Relaxed structures: P63/mmc Ti2AlN(0001) on Pmmn Cu3Al(100)

6 cells of Ti2AlN(0001) on 2 of Cu3Al(100), with [1-100] along [010]; the film is strained by +0.8% and −1.1% in the plane and +0.1% along its normal. The learned potential PET-MAD placed the film on the substrate, for up to three pairs of terminations. DFT then relaxed up to 6 Å on each side of the interface, with the rest of the substrate held and the rest of the film rigid, and the same atoms of each slab alone.

The interface (24 Al, 36 Cu, 12 N and 24 Ti atoms), relaxed in r2SCAN+rVV10:
96
Lattice="0 5.0961 0 -8.9964 0 0 0 0 38.4" pbc="T T F"
Al -5.239 2.546 7.175
Al -0.741 2.546 7.175
Cu -7.488 1.272 7.267
Cu -2.99 1.272 7.267
Cu -7.492 3.82 7.267
Cu -2.994 3.82 7.267
Cu -5.243 5.094 7.266
Cu -0.745 5.094 7.266
Al -8.262 0 9.331
Al -3.764 0 9.331
Cu -6.018 1.283 9.341
Cu -1.52 1.283 9.341
Cu -8.276 2.546 9.344
Cu -3.778 2.546 9.344
Cu -6.02 3.812 9.339
Cu -1.522 3.812 9.339
Cu -7.493 1.27 11.41
Cu -2.995 1.27 11.41
Al -5.253 2.549 11.412
Al -0.755 2.549 11.412
Cu -7.493 3.824 11.41
Cu -2.994 3.824 11.41
Cu -5.249 5.095 11.407
Cu -0.75 5.095 11.407
Al -3.767 0.016 13.492
Cu -6.038 1.289 13.49
Cu -1.513 1.281 13.49
Cu -3.756 2.545 13.486
Cu -8.255 2.554 13.481
Cu -6.012 3.826 13.491
Cu -1.541 3.82 13.489
Al -8.264 5.082 13.495
Cu -5.251 0.041 15.561
Cu -7.535 1.269 15.561
Cu -2.928 1.291 15.599
Al -5.217 2.532 15.576
Al -0.721 2.592 15.565
Cu -7.427 3.811 15.6
Cu -3.035 3.832 15.56
Cu -0.75 5.083 15.568
Al -3.738 0.082 17.64
Cu -6.179 1.343 17.658
Cu -1.313 1.289 17.661
Cu -3.75 2.475 17.75
Cu -8.251 2.606 17.733
Cu -1.678 3.816 17.656
Cu -5.814 3.865 17.661
Al -8.238 5.002 17.655
Ti -5.201 1.242 19.94
Ti -2.315 1.248 19.94
Ti -6.81 3.805 19.941
Ti -0.703 3.812 19.941
Ti -8.257 1.264 19.989
Ti -3.76 3.789 19.985
N -6.75 0.404 21.093
N -3.758 0.393 21.147
N -0.767 0.407 21.094
N -5.27 2.948 21.088
N -8.256 2.953 21.136
N -2.247 2.95 21.09
Ti -6.747 2.1 22.275
Ti -3.759 2.102 22.282
Ti -0.769 2.1 22.276
Ti -5.268 4.644 22.277
Ti -2.248 4.645 22.274
Ti -8.256 4.652 22.288
Al -8.256 1.266 24.516
Al -5.257 1.266 24.516
Al -2.258 1.266 24.516
Al -6.756 3.814 24.516
Al -3.758 3.814 24.516
Al -0.759 3.814 24.516
Ti -6.758 2.11 26.724
Ti -3.759 2.11 26.724
Ti -0.76 2.11 26.724
Ti -8.257 4.657 26.724
Ti -5.258 4.657 26.724
Ti -2.26 4.657 26.724
N -6.757 0.409 27.888
N -3.759 0.409 27.888
N -0.76 0.409 27.888
N -8.257 2.957 27.888
N -5.258 2.957 27.888
N -2.259 2.957 27.888
Ti -8.256 1.254 29.06
Ti -5.257 1.254 29.06
Ti -2.259 1.254 29.06
Ti -6.757 3.802 29.06
Ti -3.758 3.802 29.06
Ti -0.759 3.802 29.06
Al -6.755 2.091 31.289
Al -3.756 2.091 31.289
Al -0.757 2.091 31.289
Al -8.254 4.639 31.289
Al -5.256 4.639 31.289
Al -2.257 4.639 31.289

The strained slab of P63/mmc Ti2AlN(0001) alone (12 Al, 12 N and 24 Ti atoms), relaxed in r2SCAN+rVV10:
48
Lattice="0 5.0961 0 -8.9964 0 0 0 0 25.6" pbc="T T F"
Ti -8.251 1.266 7.143
Ti -5.253 1.266 7.143
Ti -2.254 1.266 7.143
Ti -6.752 3.814 7.143
Ti -3.753 3.814 7.143
Ti -0.754 3.814 7.143
N -6.752 0.415 8.277
N -3.753 0.415 8.277
N -0.754 0.415 8.277
N -8.251 2.963 8.277
N -5.253 2.963 8.277
N -2.254 2.963 8.277
Ti -6.752 2.112 9.444
Ti -3.753 2.112 9.444
Ti -0.754 2.112 9.444
Ti -8.251 4.66 9.444
Ti -5.253 4.66 9.444
Ti -2.254 4.66 9.444
Al -8.251 1.278 11.684
Al -5.252 1.278 11.684
Al -2.253 1.278 11.684
Al -6.751 3.826 11.684
Al -3.753 3.826 11.684
Al -0.754 3.826 11.684
Ti -6.753 2.121 13.891
Ti -3.754 2.121 13.891
Ti -0.755 2.121 13.891
Ti -8.252 4.669 13.891
Ti -5.253 4.669 13.891
Ti -2.254 4.669 13.891
N -6.752 0.421 15.055
N -3.753 0.421 15.055
N -0.755 0.421 15.055
N -8.252 2.969 15.055
N -5.253 2.969 15.055
N -2.254 2.969 15.055
Ti -8.251 1.266 16.227
Ti -5.252 1.266 16.227
Ti -2.253 1.266 16.227
Ti -6.751 3.814 16.227
Ti -3.753 3.814 16.227
Ti -0.754 3.814 16.227
Al -6.75 2.103 18.457
Al -3.751 2.103 18.457
Al -0.752 2.103 18.457
Al -8.249 4.651 18.457
Al -5.25 4.651 18.457
Al -2.252 4.651 18.457
